Relaxed structures from a DFT study of the aqueous cleavage of the Si-Si bond of SiH(OH)-SiH2 in the ring SiH(OH)(SiH2)4 (a cluster model of amorphous silicon) by F⁻; 3 further explicit waters

They can include metastable forms and fragments. Learned potentials proposed many of the starting structures.

The reactants' complex (1 F, 16 H, 4 O and 5 Si atoms, charge -1, singlet), relaxed in B3LYP-D4 in a continuum of water:
26
pbc="F F F"
O 0.882 2.728 -0.19
Si 0.805 1.595 -1.401
Si -1.407 1.16 -2.128
Si -1.735 -1.171 -2.153
Si 0.224 -2.192 -1.327
Si 1.749 -0.486 -0.771
F -0.213 1.941 1.953
O 1.425 0.689 3.531
O 0.107 -1.725 2.869
O -1.146 -0.217 0.856
H 0.456 2.461 0.686
H 1.586 2.164 -2.536
H -1.637 1.724 -3.491
H -2.389 1.817 -1.221
H -2.914 -1.55 -1.327
H -2.011 -1.645 -3.541
H 0.811 -3.076 -2.376
H -0.078 -3.057 -0.155
H 3.042 -0.712 -1.481
H 2.049 -0.492 0.686
H 2.293 0.7 3.101
H 0.828 1.21 2.922
H -0.393 -1.333 2.12
H 0.638 -0.962 3.188
H -0.859 0.635 1.289
H -2.113 -0.206 0.895

The products' complex (1 F, 16 H, 4 O and 5 Si atoms, charge -1, singlet), relaxed in B3LYP-D4 in a continuum of water:
26
pbc="F F F"
O -0.773 0.491 1.148
Si 0.38 1.486 1.586
Si 2.506 0.475 1.431
Si 3.041 -0.017 -0.803
Si 1.168 -0.926 -1.888
Si -0.304 0.82 -2.449
F 0.226 1.926 3.177
O -3.246 0.857 0.391
O -0.887 -2.076 1.644
O -3.561 -1.922 0.766
H -0.036 2.026 -1.626
H 0.342 2.811 0.899
H 2.484 -0.816 2.178
H 3.587 1.314 2.026
H 3.424 1.233 -1.519
H 4.203 -0.947 -0.877
H 1.572 -1.631 -3.136
H 0.503 -1.924 -1.009
H -1.729 0.433 -2.278
H -0.094 1.191 -3.875
H -2.275 0.781 0.66
H -3.228 1.065 -0.555
H -0.781 -1.09 1.457
H -0.324 -2.513 0.987
H -2.643 -2.095 1.072
H -3.556 -0.954 0.592

An intermediate (1 F, 16 H, 4 O and 5 Si atoms, charge -1, singlet), relaxed in B3LYP-D4 in a continuum of water:
26
pbc="F F F"
O 0.967 -1.184 1.73
Si -0.389 -0.59 0.718
Si 0.882 0.693 -0.806
Si 1.113 -0.747 -2.661
Si -0.774 -2.15 -2.606
Si -1.056 -2.603 -0.311
F -1.909 0.119 -0.241
O 1.832 1.043 3.001
O -2.216 2.565 0.742
O 0.155 3.178 2.184
H 1.669 -1.66 1.261
H -1.049 -0.034 1.925
H 0.215 1.947 -1.256
H 2.244 1.07 -0.323
H 1.299 -0.056 -3.969
H 2.314 -1.609 -2.449
H -0.599 -3.365 -3.453
H -1.959 -1.415 -3.132
H -0.217 -3.786 0.049
H -2.472 -2.977 -0.026
H 1.588 0.192 2.546
H 2.705 1.271 2.646
H -2.147 1.67 0.327
H -2.231 3.183 -0.003
H 0.668 2.374 2.419
H -0.635 2.871 1.688

An intermediate (1 F, 16 H, 4 O and 5 Si atoms, charge -1, singlet), relaxed in B3LYP-D4 in a continuum of water:
26
pbc="F F F"
O 1.034 -0.548 1.538
Si 2.417 0.1 0.96
Si 2.493 0.207 -1.383
Si 1.13 1.979 -2.102
Si -1.082 1.654 -1.377
Si -1.764 -0.532 -1.98
F 3.671 -0.82 1.479
O -2.402 -2.031 2.283
O -1.231 0.431 2.769
O -0.375 -2.415 0.412
H 0.545 -1.3 1.058
H 2.601 1.398 1.647
H 2.025 -1.095 -1.931
H 3.915 0.394 -1.79
H 1.767 3.236 -1.605
H 1.197 2.033 -3.592
H -1.836 2.858 -1.867
H -1.025 1.856 0.108
H -3.269 -0.278 -1.976
H -1.547 -0.339 -3.478
H -2.356 -2.552 3.099
H -2.055 -1.138 2.527
H -1.603 1.089 2.161
H -0.367 0.188 2.363
H -0.768 -1.961 -0.39
H -1.115 -2.416 1.066

A reactant or product on its own (10 H, 1 O and 5 Si atoms, singlet), relaxed in B3LYP-D4 in a continuum of water:
16
pbc="F F F"
O -2.512 -1.367 1.59
Si -0.971 -0.918 1.117
Si -0.404 -1.498 -1.1
Si 1.392 -0.067 -1.67
Si 1.587 1.478 0.109
Si -0.496 1.389 1.199
H -3.261 -1.011 1.086
H -0.074 -1.629 2.065
H -0.056 -2.937 -1.262
H -1.563 -1.199 -1.987
H 1.082 0.646 -2.94
H 2.658 -0.825 -1.863
H 1.958 2.842 -0.355
H 2.64 1.004 1.049
H -0.473 1.961 2.572
H -1.506 2.131 0.392

A reactant or product on its own (1 F, 11 H, 1 O and 5 Si atoms, singlet), relaxed in B3LYP-D4 in a continuum of water:
18
pbc="F F F"
O -2.524 -0.035 0.14
Si -2.141 0.938 -1.129
F -3.191 0.637 -2.345
Si 0.039 0.57 -1.917
Si 1.579 1.232 -0.271
Si 1.076 0.176 1.767
Si 0.787 -2.127 1.421
H -2.245 -0.964 0.142
H -2.445 2.311 -0.678
H 0.239 1.321 -3.186
H 0.191 -0.885 -2.187
H 1.532 2.712 -0.121
H 2.951 0.849 -0.702
H -0.177 0.753 2.323
H 2.172 0.413 2.746
H 1.995 -2.707 0.776
H 0.539 -2.844 2.699
H -0.377 -2.349 0.52
